Relaxed point defects in Ti3Sn7O20 (Cmmm)

Each is one defect in a periodic cell, named by the atoms that it adds and removes. Nearby atoms may have rearranged, and its site needn't be the most stable one. Unless it was free, the lattice is the bulk crystal's, which may come from another functional.

One O vacancy (O79Sn28Ti12, charge +2), loosely relaxed in r2SCAN:
119
Lattice="6.6573 -6.6625 0 -6.6573 -6.6625 0 0 0 -15.678" pbc="T T T"
O -0.01 -8.638 -15.67
O -3.343 -8.008 -15.661
O -3.344 -5.317 -15.661
O -0.01 -4.687 -15.67
O 5.307 -6.663 -14.278
O -2.041 -9.99 -14.156
O 2.063 -9.991 -14.16
O -5.419 -6.663 -14.162
O 1.274 -6.663 -14.198
O -2.041 -3.335 -14.156
O 2.062 -3.334 -14.161
Sn 0.014 -10.005 -14.124
Sn -3.365 -6.663 -14.105
O -1.296 -6.662 -14.137
Sn 3.287 -6.663 -14.146
Sn 0.014 -3.32 -14.124
Sn 6.486 -6.663 -12.698
Sn -3.321 -9.999 -12.555
Sn 0.064 -6.662 -12.604
Sn -3.32 -3.327 -12.556
O 0.054 -11.316 -12.47
O 0.012 -8.727 -12.486
O 3.378 -7.922 -12.485
O 3.378 -5.404 -12.486
O 0.013 -4.598 -12.487
O 0.054 -2.009 -12.47
O -3.405 -7.914 -12.424
O -3.406 -5.412 -12.424
O -1.959 -9.975 -10.997
Ti 0.02 -9.971 -10.985
O 1.988 -9.954 -10.996
Ti -3.046 -6.663 -10.983
O -1.245 -6.662 -10.998
O 1.373 -6.663 -10.998
Ti 3.3 -6.663 -10.985
O 5.42 -6.662 -10.999
O -1.959 -3.351 -10.997
Ti 0.02 -3.352 -10.986
O 1.988 -3.371 -10.996
O 0.052 -11.313 -9.498
O 0.015 -8.73 -9.481
O -3.398 -7.913 -9.54
O 3.377 -7.918 -9.477
O -3.399 -5.412 -9.54
O 3.376 -5.407 -9.477
O 0.016 -4.595 -9.481
O 0.051 -2.013 -9.499
Sn -3.319 -10 -9.449
Sn 0.066 -6.662 -9.406
Sn -3.319 -3.324 -9.448
Sn 6.49 -6.663 -9.314
O -2.019 -9.987 -7.861
O 2.05 -9.99 -7.854
O -5.4 -6.663 -7.855
O -1.311 -6.662 -7.882
O -2.018 -3.339 -7.861
O 2.05 -3.334 -7.853
Sn 0.02 -10.005 -7.827
Sn -3.36 -6.663 -7.846
O 1.286 -6.663 -7.814
Sn 3.292 -6.663 -7.804
Sn 0.02 -3.321 -7.828
O 5.307 -6.662 -7.736
O 0.007 -11.271 -6.204
Sn -3.318 -9.988 -6.235
O -0.007 -8.719 -6.21
O -3.338 -7.93 -6.221
O 3.313 -7.944 -6.193
Sn -6.638 -6.663 -6.187
Sn -0.043 -6.663 -6.227
O -3.339 -5.395 -6.221
O 3.312 -5.381 -6.193
O -0.006 -4.606 -6.21
Sn -3.318 -3.338 -6.235
O 0.007 -2.054 -6.204
O -1.974 -9.988 -4.685
Ti 0.005 -9.99 -4.686
O 1.975 -10.002 -4.689
O -5.301 -6.663 -4.658
Ti -3.331 -6.663 -4.68
O -1.368 -6.662 -4.675
O 1.339 -6.663 -4.697
Ti 3.31 -6.663 -4.69
O 5.293 -6.662 -4.68
O -1.974 -3.338 -4.685
Ti 0.005 -3.336 -4.686
O 1.975 -3.323 -4.689
O -0.009 -11.269 -3.181
O 0.002 -8.715 -3.184
O -3.329 -7.937 -3.18
O 3.314 -7.938 -3.183
O -3.33 -5.388 -3.18
O 3.314 -5.387 -3.183
O 0.003 -4.61 -3.184
O -0.009 -2.057 -3.181
Sn 3.326 -9.995 -3.13
Sn 0.006 -6.663 -3.134
Sn 6.629 -6.663 -3.13
Sn 3.326 -3.331 -3.13
Sn -0.001 -9.987 -1.562
Sn -3.335 -6.662 -1.557
Sn 3.305 -6.663 -1.566
Sn -0.001 -3.338 -1.562
O -2.056 -9.986 -1.499
O 2.054 -10.005 -1.499
O -5.39 -6.663 -1.517
O -1.285 -6.663 -1.509
O 1.253 -6.663 -1.495
O 5.367 -6.662 -1.504
O -2.056 -3.34 -1.499
O 2.054 -3.32 -1.5
Ti -6.644 -6.663 -0.074
O 0.007 -11.351 -0.001
Ti 3.328 -9.991 -0.019
O 3.306 -8.024 -0.012
Ti -0.048 -6.663 -0.036
O 3.305 -5.301 -0.012
Ti 3.328 -3.335 -0.019
O 0.007 -1.974 -0.001

One O vacancy (O79Sn28Ti12, charge +1, atomic moments summing to 0.7 μB), loosely relaxed in r2SCAN:
119
Lattice="6.6573 -6.6625 0 -6.6573 -6.6625 0 0 0 -15.678" pbc="T T T"
O -0.009 -11.346 -15.672
O -3.331 -8.012 -15.667
O -3.331 -5.313 -15.667
O -0.009 -1.98 -15.672
O -2.057 -9.983 -14.156
O 2.05 -9.995 -14.173
O -5.395 -6.663 -14.173
O -1.282 -6.663 -14.154
O 1.294 -6.663 -14.213
O 5.379 -6.663 -14.174
O -2.056 -3.342 -14.156
O 2.05 -3.33 -14.173
Sn -0.002 -9.986 -14.121
Sn -3.346 -6.663 -14.111
Sn 3.336 -6.663 -14.129
Sn -0.002 -3.339 -14.12
Sn 3.315 -9.989 -12.554
Sn 0.072 -6.662 -12.6
Sn 6.618 -6.663 -12.565
Sn 3.315 -3.336 -12.554
O 0.028 -11.268 -12.47
O 0.001 -8.706 -12.497
O 3.329 -7.932 -12.493
O 3.329 -5.393 -12.493
O 0.001 -4.619 -12.497
O 0.029 -2.057 -12.47
O -3.398 -7.918 -12.441
O -3.399 -5.407 -12.441
O -1.98 -9.973 -10.997
Ti -0.001 -9.986 -10.983
O 1.972 -9.966 -10.994
Ti -3.078 -6.663 -10.983
O -1.273 -6.663 -10.998
O 1.358 -6.663 -10.997
Ti 3.308 -6.663 -10.983
O 5.292 -6.662 -10.999
O -1.98 -3.352 -10.997
O 1.972 -3.359 -10.994
Ti -0.001 -3.339 -10.983
O 0.025 -11.264 -9.499
O 0.003 -8.709 -9.472
O -3.389 -7.918 -9.529
O 3.33 -7.93 -9.473
O -3.389 -5.408 -9.528
O 3.329 -5.396 -9.473
O 0.003 -4.616 -9.471
O 0.025 -2.062 -9.499
Sn 3.319 -9.988 -9.446
Sn 0.071 -6.662 -9.405
Sn 6.629 -6.663 -9.447
Sn 3.319 -3.337 -9.446
O -2.033 -9.98 -7.857
O -5.373 -6.663 -7.85
O -1.302 -6.663 -7.865
O -2.033 -3.346 -7.857
Sn 0.003 -9.987 -7.834
O 2.037 -9.997 -7.841
Sn -3.345 -6.663 -7.845
O 1.31 -6.663 -7.803
Sn 3.341 -6.663 -7.826
O 5.37 -6.662 -7.848
Sn 0.003 -3.339 -7.834
O 2.037 -3.328 -7.841
O -0.006 -11.265 -6.209
Sn -3.322 -9.99 -6.235
O -0.008 -8.718 -6.203
O -3.329 -7.932 -6.212
O 3.341 -7.939 -6.201
Sn -6.655 -6.663 -6.231
Sn -0.026 -6.663 -6.226
O -3.329 -5.393 -6.212
O 3.341 -5.386 -6.201
O -0.008 -4.607 -6.202
Sn -3.322 -3.335 -6.235
O -0.006 -2.06 -6.209
O -1.977 -9.989 -4.682
Ti 0 -9.994 -4.691
O 1.974 -9.997 -4.689
O -5.307 -6.663 -4.683
Ti -3.334 -6.663 -4.689
O -1.361 -6.663 -4.674
O 1.351 -6.663 -4.692
Ti 3.325 -6.663 -4.694
O 5.305 -6.662 -4.687
O -1.977 -3.336 -4.682
Ti 0 -3.332 -4.691
O 1.974 -3.328 -4.689
O -0.002 -11.269 -3.183
O 0.003 -8.718 -3.184
O -3.336 -7.936 -3.181
O 3.325 -7.938 -3.184
O -3.336 -5.389 -3.181
O 3.324 -5.387 -3.185
O 0.003 -4.607 -3.183
O -0.002 -2.056 -3.183
Sn 3.323 -9.995 -3.128
Sn 0.009 -6.663 -3.129
Sn 6.648 -6.663 -3.128
Sn 3.323 -3.331 -3.128
Sn -0.004 -9.994 -1.56
Sn -3.335 -6.663 -1.555
Sn 3.324 -6.663 -1.563
Sn -0.004 -3.332 -1.56
O -2.059 -9.987 -1.503
O 2.052 -9.998 -1.498
O -5.389 -6.663 -1.504
O -1.279 -6.663 -1.51
O 1.27 -6.663 -1.5
O 5.38 -6.662 -1.504
O -2.059 -3.338 -1.503
O 2.052 -3.327 -1.498
Ti 3.328 -9.992 -0.009
O -0.01 -8.638 -0.001
O 3.338 -8.019 -0.003
Ti -6.655 -6.663 -0.021
Ti -0.026 -6.663 -0.025
O 3.338 -5.306 -0.003
O -0.01 -4.687 0
Ti 3.328 -3.334 -0.009

One Ti vacancy (O80Sn28Ti11, charge -4), loosely relaxed in r2SCAN:
119
Lattice="6.6573 -6.6625 0 -6.6573 -6.6625 0 0 0 -15.678" pbc="T T T"
O 0.004 -11.263 -15.675
O -1.285 -6.663 -14.151
O 1.286 -6.665 -14.151
O -2.067 -9.986 -14.149
Sn 0 -10.036 -14.149
O 2.067 -9.984 -14.148
Sn -3.345 -6.664 -14.119
Sn 3.346 -6.663 -14.119
O -2.066 -3.338 -14.149
Sn 0.001 -3.285 -14.149
O 2.067 -3.337 -14.149
O -5.268 -6.679 -14.015
O 5.268 -6.66 -14.015
Sn 0 0.001 -12.658
O -0.001 -8.724 -12.502
Sn 0 -6.661 -12.549
O 0.001 -4.6 -12.504
Sn -3.327 -3.332 -12.545
Sn 3.329 -3.332 -12.545
O 0.004 -11.243 -12.447
O -3.256 -7.95 -12.432
O 3.261 -7.95 -12.433
O -3.262 -5.376 -12.435
O 3.259 -5.375 -12.433
O -0.003 -2.082 -12.445
O -1.976 -10.007 -10.978
Ti 0.001 -10.001 -11.011
O 1.977 -10.004 -10.977
O -5.301 -6.663 -10.988
Ti -3.345 -6.663 -11.006
O -1.34 -6.66 -10.977
O 1.341 -6.663 -10.977
Ti 3.346 -6.662 -11.006
O 5.302 -6.661 -10.988
O -1.976 -3.322 -10.977
Ti 0 -3.325 -11.013
O 1.977 -3.32 -10.978
O 0.001 -11.266 -9.466
O 0 -8.72 -9.462
O -3.322 -7.941 -9.457
O 3.324 -7.94 -9.457
O -3.324 -5.385 -9.457
O 3.324 -5.385 -9.457
O 0.001 -4.605 -9.461
O 0 -2.059 -9.466
Sn 0.001 0 -9.461
Sn 0.001 -6.662 -9.44
Sn -3.328 -3.332 -9.441
Sn 3.329 -3.331 -9.441
O -2.035 -9.999 -7.84
Sn 0.001 -9.991 -7.839
O 2.036 -9.999 -7.84
O -5.369 -6.663 -7.839
Sn -3.332 -6.663 -7.84
O -1.294 -6.662 -7.839
O 1.296 -6.662 -7.839
Sn 3.333 -6.662 -7.84
O 5.37 -6.662 -7.839
O -2.035 -3.326 -7.839
Sn 0.001 -3.334 -7.84
O 2.036 -3.326 -7.84
O 0 -11.266 -6.213
O 0.001 -8.72 -6.218
O -3.323 -7.94 -6.223
O 3.324 -7.94 -6.223
Sn 0.001 -6.663 -6.239
O -3.323 -5.385 -6.222
O 3.324 -5.385 -6.222
O 0.001 -4.606 -6.217
Sn -3.328 -3.331 -6.239
Sn 3.33 -3.331 -6.239
O 0.001 -2.059 -6.214
Sn 0 0 -6.218
O -1.976 -10.004 -4.702
Ti 0 -10.001 -4.667
O 1.977 -10.004 -4.702
O -5.3 -6.663 -4.691
Ti -3.346 -6.662 -4.673
O -1.341 -6.665 -4.703
O 1.342 -6.664 -4.703
Ti 3.347 -6.663 -4.674
O 5.301 -6.663 -4.691
O -1.976 -3.319 -4.702
Ti 0.001 -3.325 -4.668
O 1.977 -3.32 -4.702
O -0.001 -11.244 -3.234
O 0 -8.726 -3.176
O -3.262 -7.95 -3.244
O 3.261 -7.95 -3.245
O -3.257 -5.375 -3.248
O 3.259 -5.375 -3.247
O 0.001 -4.602 -3.179
O 0.002 -2.082 -3.232
Sn 0.001 -6.664 -3.131
Sn -3.328 -3.331 -3.135
Sn 3.33 -3.331 -3.135
Sn 0.001 -0.002 -3.023
O 5.269 -6.658 -1.664
O -5.268 -6.648 -1.665
Sn -3.345 -6.662 -1.56
Sn 3.346 -6.662 -1.561
O -2.066 -9.989 -1.531
Sn 0 -10.042 -1.529
O 2.067 -9.987 -1.531
O -1.285 -6.661 -1.529
O 1.286 -6.662 -1.529
O -2.066 -3.34 -1.531
Sn 0 -3.29 -1.531
O 2.067 -3.339 -1.532
O -0.001 -8.585 -0.002
O -3.271 -8.032 -0.003
O 3.273 -8.031 -0.001
Ti 0 -6.663 -0.001
O -3.272 -5.293 0.001
O 3.271 -5.294 0
O 0.001 -4.74 0
Ti -3.329 -3.332 -0.001
Ti 3.329 -3.332 -0.002
O -0.001 -2.063 -0.004

One Ti vacancy (O80Sn28Ti11, charge -3, atomic moments summing to 0.8 μB), loosely relaxed in r2SCAN:
119
Lattice="6.6573 -6.6625 0 -6.6573 -6.6625 0 0 0 -15.678" pbc="T T T"
O -2.06 -9.998 -14.159
O 2.061 -9.997 -14.159
O -1.281 -6.664 -14.159
O 1.282 -6.664 -14.16
O -2.061 -3.328 -14.159
O 2.062 -3.327 -14.159
Sn 0 -10.022 -14.134
O -5.284 -6.669 -14.05
Sn -3.34 -6.663 -14.121
Sn 3.341 -6.663 -14.121
O 5.285 -6.661 -14.05
Sn 0.001 -3.301 -14.134
Sn 0.001 0.001 -12.654
Sn 0.001 -6.662 -12.551
O 0.002 -11.247 -12.459
O 0 -8.721 -12.501
O 0.001 -4.603 -12.501
Sn -3.328 -3.332 -12.548
Sn 3.33 -3.332 -12.548
O -0.001 -2.077 -12.458
O -3.267 -7.949 -12.448
O 3.27 -7.949 -12.449
O -3.27 -5.376 -12.45
O 3.269 -5.376 -12.449
O -1.976 -10.005 -10.983
Ti 0.001 -10.003 -11.004
O 1.977 -10.004 -10.983
O -5.302 -6.663 -10.997
Ti -3.345 -6.663 -11.004
O -1.342 -6.661 -10.982
O 1.343 -6.663 -10.982
Ti 3.346 -6.662 -11.004
O 5.303 -6.661 -10.997
O -1.976 -3.322 -10.983
Ti 0 -3.322 -11.004
O 1.977 -3.32 -10.983
O 0.001 -11.265 -9.469
O 0 -8.721 -9.466
O -3.325 -7.939 -9.463
O 3.326 -7.939 -9.463
O -3.325 -5.386 -9.463
O 3.326 -5.386 -9.463
O 0.001 -4.604 -9.466
O 0 -2.059 -9.47
Sn 0.001 0 -9.462
Sn 0.001 -6.662 -9.442
Sn -3.328 -3.331 -9.442
Sn 3.329 -3.331 -9.442
O -2.034 -9.998 -7.84
Sn 0.001 -9.99 -7.839
O 2.036 -9.998 -7.84
O -5.369 -6.662 -7.839
Sn -3.332 -6.662 -7.84
O -1.294 -6.662 -7.84
O 1.295 -6.662 -7.84
Sn 3.333 -6.662 -7.84
O 5.371 -6.662 -7.84
O -2.034 -3.327 -7.84
Sn 0.001 -3.335 -7.84
O 2.036 -3.327 -7.84
O 0 -11.265 -6.21
O 0.001 -8.721 -6.213
O -3.325 -7.938 -6.217
O 3.326 -7.938 -6.217
Sn 0.001 -6.663 -6.237
O -3.325 -5.386 -6.216
O 3.326 -5.386 -6.217
O 0.001 -4.604 -6.213
Sn -3.328 -3.331 -6.238
Sn 3.329 -3.331 -6.238
O 0.001 -2.059 -6.21
Sn 0.001 0 -6.217
O -1.976 -10.003 -4.697
Ti 0 -10.003 -4.675
O 1.977 -10.004 -4.697
O -5.302 -6.663 -4.682
Ti -3.345 -6.662 -4.676
O -1.342 -6.664 -4.698
O 1.343 -6.663 -4.698
Ti 3.346 -6.662 -4.676
O 5.303 -6.663 -4.682
O -1.976 -3.32 -4.696
Ti 0.001 -3.322 -4.676
O 1.977 -3.32 -4.697
O 0 -11.248 -3.222
O 0 -8.723 -3.177
O -3.269 -7.949 -3.229
O 3.269 -7.949 -3.23
O -3.268 -5.376 -3.231
O 3.269 -5.376 -3.231
O 0 -4.604 -3.179
O 0.001 -2.078 -3.22
Sn 0.001 -6.664 -3.129
Sn -3.329 -3.331 -3.132
Sn 3.33 -3.331 -3.132
Sn 0.001 -0.001 -3.025
O -5.284 -6.656 -1.629
Sn -3.34 -6.662 -1.559
Sn 3.341 -6.662 -1.559
O 5.285 -6.659 -1.63
O -2.06 -9.999 -1.521
Sn 0 -10.026 -1.545
O 2.061 -9.998 -1.521
O -1.281 -6.662 -1.521
O 1.282 -6.663 -1.521
O -2.061 -3.329 -1.521
Sn 0 -3.305 -1.546
O 2.062 -3.328 -1.521
O 0.001 -11.295 0.001
O 0 -8.606 -0.002
O -3.273 -8.032 -0.002
O 3.275 -8.032 -0.001
Ti 0.001 -6.663 -0.001
O -3.274 -5.294 0
O 3.274 -5.294 -0.001
O 0.001 -4.722 0
Ti -3.328 -3.332 -0.001
Ti 3.329 -3.331 -0.001
O 0 -2.033 -0.003

One Sn vacancy (O80Sn27Ti12, charge -4), relaxed in r2SCAN:
119
Lattice="6.6573 -6.6625 0 -6.6573 -6.6625 0 0 0 -15.678" pbc="T T T"
Ti 0.001 -13.251 -15.661
Ti 0.002 -6.737 -15.659
Ti -3.202 -9.993 -15.601
Ti 3.2 -9.993 -15.601
O -2.119 -9.995 -14.207
O 2.117 -9.993 -14.207
O -5.37 -6.71 -14.159
O 5.372 -6.707 -14.158
O -1.286 -6.616 -14.158
O 1.287 -6.619 -14.158
Sn -3.328 -6.662 -14.126
Sn 3.33 -6.662 -14.126
O -2.027 -3.332 -14.134
Sn -0.001 -3.332 -14.15
O 2.026 -3.33 -14.135
Sn 0.001 -13.31 -12.555
Sn -3.301 -9.994 -12.567
Sn 3.299 -9.994 -12.568
Sn 0 -6.678 -12.554
O -3.31 -7.93 -12.484
O 3.312 -7.93 -12.484
O -3.347 -5.396 -12.483
O 3.345 -5.395 -12.484
O 0.001 -4.609 -12.475
O -0.001 -2.055 -12.475
O 0.002 -11.348 -12.341
O -0.001 -8.64 -12.341
Ti 0 -9.994 -11.183
O -2.009 -9.995 -10.988
O 2.009 -9.992 -10.987
O -5.288 -6.725 -10.972
Ti -3.329 -6.663 -10.997
Ti 3.329 -6.663 -10.997
O 5.288 -6.723 -10.972
O -1.369 -6.601 -10.971
O 1.369 -6.603 -10.971
O -1.977 -3.332 -10.991
Ti -0.001 -3.332 -11.014
O 1.976 -3.33 -10.991
Sn -3.319 -9.994 -9.45
O -3.312 -7.937 -9.457
O 3.314 -7.936 -9.458
O -3.345 -5.389 -9.458
O 3.344 -5.389 -9.458
O 0.001 -4.612 -9.464
O -0.001 -2.051 -9.464
Sn 0 -13.3 -9.445
O 0.001 -11.281 -9.437
Sn 3.319 -9.994 -9.449
O -0.001 -8.707 -9.437
Sn 0 -6.688 -9.444
Sn 0 -9.994 -7.87
Sn 0 -3.332 -7.852
O -2.045 -9.995 -7.825
O 2.044 -9.993 -7.825
O -5.36 -6.683 -7.827
Sn -3.329 -6.662 -7.841
Sn 3.328 -6.662 -7.841
O 5.359 -6.681 -7.826
O -1.298 -6.642 -7.826
O 1.297 -6.644 -7.826
O -2.039 -3.332 -7.837
O 2.039 -3.331 -7.837
Sn 0 -13.321 -6.235
O 0.001 -11.264 -6.204
Sn -3.321 -9.994 -6.232
Sn 3.321 -9.994 -6.233
O -0.001 -8.724 -6.204
O -3.325 -7.934 -6.205
O 3.326 -7.934 -6.204
Sn 0 -6.667 -6.235
O -3.333 -5.391 -6.205
O 3.331 -5.39 -6.204
O 0.001 -4.605 -6.215
O -0.001 -2.057 -6.215
O -1.985 -9.994 -4.674
Ti 0 -9.993 -4.661
O 1.985 -9.993 -4.674
O -5.307 -6.666 -4.691
Ti -3.329 -6.663 -4.684
O -1.351 -6.659 -4.691
O 1.351 -6.661 -4.69
Ti 3.329 -6.663 -4.684
O 5.306 -6.665 -4.691
O -1.982 -3.332 -4.7
Ti 0 -3.331 -4.684
O 1.981 -3.33 -4.699
O 0.001 -11.262 -3.19
O -0.001 -8.726 -3.19
O -3.307 -7.935 -3.215
O 3.308 -7.935 -3.215
O -3.351 -5.389 -3.215
O 3.349 -5.39 -3.215
O 0.001 -4.602 -3.234
O -0.001 -2.06 -3.234
Sn 0 -13.323 -3.114
Sn 0 -6.664 -3.114
Sn -3.303 -3.331 -3.105
Sn 3.302 -3.331 -3.104
O -5.357 -6.747 -1.557
Sn -3.328 -6.662 -1.564
Sn 3.329 -6.662 -1.564
O 5.358 -6.743 -1.557
O -1.3 -6.58 -1.557
O 1.3 -6.581 -1.557
O -2.049 -9.995 -1.527
Sn -0.001 -9.995 -1.472
O 2.048 -9.992 -1.527
O -2.037 -3.332 -1.541
Sn -0.001 -3.332 -1.55
O 2.037 -3.331 -1.54
O 0.003 -11.495 -0.17
O -0.001 -8.492 -0.17
O -3.301 -8.002 -0.011
O 3.303 -8.003 -0.011
O -3.356 -5.323 -0.011
O 3.354 -5.323 -0.011
O 0 -4.681 -0.017
O -0.002 -1.983 -0.017

One Sn vacancy (O80Sn27Ti12, charge -3, atomic moments summing to 0.9 μB), loosely relaxed in r2SCAN:
119
Lattice="6.6573 -6.6625 0 -6.6573 -6.6625 0 0 0 -15.678" pbc="T T T"
Ti 0 -13.233 -15.665
Ti 0 -6.755 -15.665
Ti -3.195 -9.994 -15.608
Ti 3.194 -9.994 -15.608
O -2.118 -9.994 -14.205
O 2.115 -9.993 -14.203
O -5.371 -6.704 -14.161
O 5.374 -6.705 -14.159
O -1.283 -6.619 -14.159
O 1.286 -6.623 -14.161
Sn -3.327 -6.663 -14.125
Sn 3.331 -6.662 -14.125
O -2.027 -3.332 -14.142
Sn -0.001 -3.332 -14.144
O 2.025 -3.331 -14.143
Sn -3.306 -9.994 -12.57
Sn 3.306 -9.994 -12.567
Sn -6.654 -6.66 -12.555
Sn 0.003 -6.665 -12.555
O -3.313 -7.931 -12.485
O 3.315 -7.93 -12.485
O -3.344 -5.395 -12.485
O 3.344 -5.394 -12.485
O 0 -4.605 -12.478
O -0.001 -2.057 -12.478
O -0.004 -11.349 -12.334
O -0.005 -8.639 -12.334
Ti -0.001 -9.994 -11.16
O -2.002 -9.994 -10.992
O 2.001 -9.993 -10.991
O -5.29 -6.72 -10.976
Ti -3.331 -6.664 -10.991
Ti 3.327 -6.662 -10.991
O 5.291 -6.715 -10.978
O -1.366 -6.61 -10.978
O 1.367 -6.606 -10.975
O -1.977 -3.332 -10.993
Ti 0 -3.331 -11.003
O 1.978 -3.331 -10.994
O -3.312 -7.937 -9.464
O 3.316 -7.935 -9.464
O -3.342 -5.39 -9.465
O 3.345 -5.389 -9.464
O 0 -4.611 -9.469
O -0.001 -2.052 -9.469
Sn 0.002 -13.301 -9.443
O 0 -11.279 -9.441
Sn -3.322 -9.994 -9.447
Sn 3.32 -9.994 -9.448
O -0.001 -8.708 -9.441
Sn 0.002 -6.687 -9.442
Sn 0 -9.994 -7.865
O -2.044 -9.994 -7.829
O 2.044 -9.993 -7.829
O -5.359 -6.681 -7.829
Sn -3.328 -6.663 -7.839
Sn 3.329 -6.662 -7.839
O 5.36 -6.68 -7.83
O -1.297 -6.644 -7.83
O 1.298 -6.645 -7.829
O -2.039 -3.332 -7.839
Sn -0.001 -3.332 -7.849
O 2.038 -3.331 -7.839
Sn 0 -13.321 -6.235
O 0 -11.264 -6.203
Sn -3.321 -9.994 -6.231
Sn 3.32 -9.994 -6.231
O -0.001 -8.724 -6.203
O -3.326 -7.935 -6.205
O 3.326 -7.935 -6.205
Sn 0 -6.666 -6.235
O -3.333 -5.39 -6.205
O 3.331 -5.39 -6.205
O 0 -4.606 -6.215
O -0.001 -2.057 -6.215
O -1.984 -9.994 -4.673
Ti 0 -9.994 -4.666
O 1.983 -9.993 -4.673
O -5.306 -6.666 -4.689
Ti -3.329 -6.663 -4.688
O -1.352 -6.659 -4.69
O 1.352 -6.66 -4.689
Ti 3.328 -6.663 -4.688
O 5.305 -6.665 -4.69
O -1.98 -3.332 -4.699
Ti 0 -3.331 -4.689
O 1.979 -3.331 -4.699
O 0.001 -11.264 -3.187
O 0 -8.724 -3.187
O -3.309 -7.936 -3.21
O 3.309 -7.936 -3.209
O -3.349 -5.389 -3.209
O 3.347 -5.389 -3.21
O 0.001 -4.603 -3.23
O -0.001 -2.059 -3.23
Sn -0.001 -6.664 -3.118
Sn 6.656 -6.661 -3.118
Sn -3.302 -3.331 -3.109
Sn 3.301 -3.331 -3.109
Sn -3.328 -6.663 -1.567
Sn 3.329 -6.662 -1.567
Sn 0 -3.332 -1.558
O -2.051 -9.995 -1.525
Sn -0.001 -9.994 -1.487
O 2.05 -9.993 -1.525
O -5.361 -6.742 -1.547
O 5.361 -6.741 -1.547
O -1.297 -6.583 -1.547
O 1.296 -6.585 -1.547
O -2.037 -3.332 -1.534
O 2.036 -3.331 -1.534
O 0.002 -11.48 -0.162
O 0 -8.508 -0.162
O -3.302 -8.002 -0.009
O 3.302 -8.004 -0.008
O -3.357 -5.322 -0.009
O 3.355 -5.323 -0.009
O 0 -4.68 -0.014
O -0.001 -1.983 -0.015

One interstitial Ti atom (O80Sn28Ti13, charge +4), loosely relaxed in r2SCAN:
121
Lattice="6.6573 -6.6625 0 -6.6573 -6.6625 0 0 0 -15.678" pbc="T T T"
O 0.048 -11.353 -15.674
Ti -3.353 -9.946 -15.674
O -0.168 -8.692 -15.674
O -3.248 -7.995 -15.674
O 3.5 -7.965 -15.673
O 3.284 -5.304 -15.674
O -0.077 -2.001 -15.674
Ti 0.029 -0.05 -15.675
Ti 1.666 -8.329 -15.62
O 2.025 -9.76 -14.322
O 1.304 -6.897 -14.324
O -2.12 -10.068 -14.153
O -5.38 -6.716 -14.186
O 5.452 -6.588 -14.153
O 2.054 -3.279 -14.186
Sn -3.366 -6.707 -14.058
O -1.285 -6.602 -14.141
O -2.041 -3.393 -14.142
Sn 0.04 -3.288 -14.057
Sn -0.127 -10.154 -14.043
Sn 3.46 -6.503 -14.043
Sn 3.302 -9.951 -12.528
O -0.021 -8.756 -12.545
O -3.307 -7.935 -12.469
O 3.352 -7.901 -12.546
Sn -6.615 -6.69 -12.504
Sn 0.028 -6.705 -12.527
O -3.398 -5.346 -12.534
O 0.072 -4.649 -12.534
Sn 3.289 -3.304 -12.503
O -0.019 -2.059 -12.469
O 0.078 -11.318 -12.446
O 3.253 -5.339 -12.447
O -1.967 -10 -10.993
O 1.977 -9.937 -10.989
O -5.287 -6.69 -10.962
O 1.354 -6.721 -10.99
O 5.298 -6.658 -10.993
O -1.347 -6.646 -11.006
O -1.979 -3.349 -11.008
O 1.962 -3.305 -10.961
Ti -0.009 -9.978 -10.92
Ti 3.34 -6.68 -10.921
Ti -3.318 -6.637 -10.929
Ti -0.007 -3.358 -10.928
O 0.018 -11.273 -9.482
O -0.014 -8.727 -9.466
O -3.298 -7.925 -9.479
O 3.346 -7.93 -9.466
O -3.329 -5.381 -9.472
O 3.314 -5.385 -9.482
O 0.005 -4.614 -9.472
O -0.026 -2.069 -9.479
Sn -3.321 -9.985 -9.427
Sn -0.003 -6.668 -9.43
Sn -3.32 -3.327 -9.431
Sn -0.003 -0.01 -9.427
O -2.024 -10.011 -7.833
Sn 0.009 -10.018 -7.833
O 2.039 -9.985 -7.833
O -5.359 -6.683 -7.834
Sn -3.328 -6.666 -7.833
O -1.298 -6.656 -7.836
O 1.295 -6.673 -7.832
Sn 3.325 -6.64 -7.833
O 5.358 -6.647 -7.834
O -2.026 -3.34 -7.836
Sn 0.005 -3.329 -7.833
O 2.036 -3.313 -7.834
O 0.017 -11.275 -6.185
Sn -3.323 -9.983 -6.239
O -0.016 -8.727 -6.201
O -3.299 -7.924 -6.187
O 3.349 -7.931 -6.201
Sn -0.011 -6.668 -6.236
O -3.326 -5.381 -6.197
O 3.316 -5.383 -6.185
O 0.002 -4.614 -6.197
Sn -3.313 -3.327 -6.237
O -0.024 -2.071 -6.188
Sn -0.001 -0.013 -6.24
O -1.965 -10.002 -4.675
Ti -0.008 -9.982 -4.75
O 1.975 -9.942 -4.687
O -5.29 -6.686 -4.703
O 1.358 -6.715 -4.686
Ti 3.34 -6.676 -4.75
O 5.298 -6.655 -4.675
Ti -3.319 -6.636 -4.737
O -1.347 -6.645 -4.656
Ti -0.006 -3.359 -4.737
O -1.978 -3.35 -4.656
O 1.964 -3.309 -4.703
O 0.08 -11.311 -3.213
O -3.311 -7.938 -3.202
Sn -6.624 -6.686 -3.163
O 3.253 -5.347 -3.213
Sn 3.298 -3.309 -3.163
O -0.014 -2.056 -3.202
Sn 3.293 -9.954 -3.143
O -0.007 -8.75 -3.125
O 3.34 -7.908 -3.125
Sn 0.04 -6.704 -3.142
O -3.406 -5.347 -3.134
O 0.081 -4.648 -3.135
Sn -0.107 -10.133 -1.619
Sn -3.374 -6.712 -1.614
Sn 3.438 -6.525 -1.619
Sn 0.05 -3.284 -1.615
O -2.11 -10.063 -1.512
O -5.386 -6.717 -1.483
O -1.298 -6.598 -1.544
O 5.441 -6.595 -1.512
O -2.026 -3.397 -1.544
O 2.061 -3.279 -1.483
O 2.04 -9.764 -1.322
O 1.294 -6.894 -1.323
Ti -0.309 -6.424 -0.014
O -3.306 -5.366 0.001
O -0.02 -4.628 0.001
Ti -3.016 -3.571 -0.017
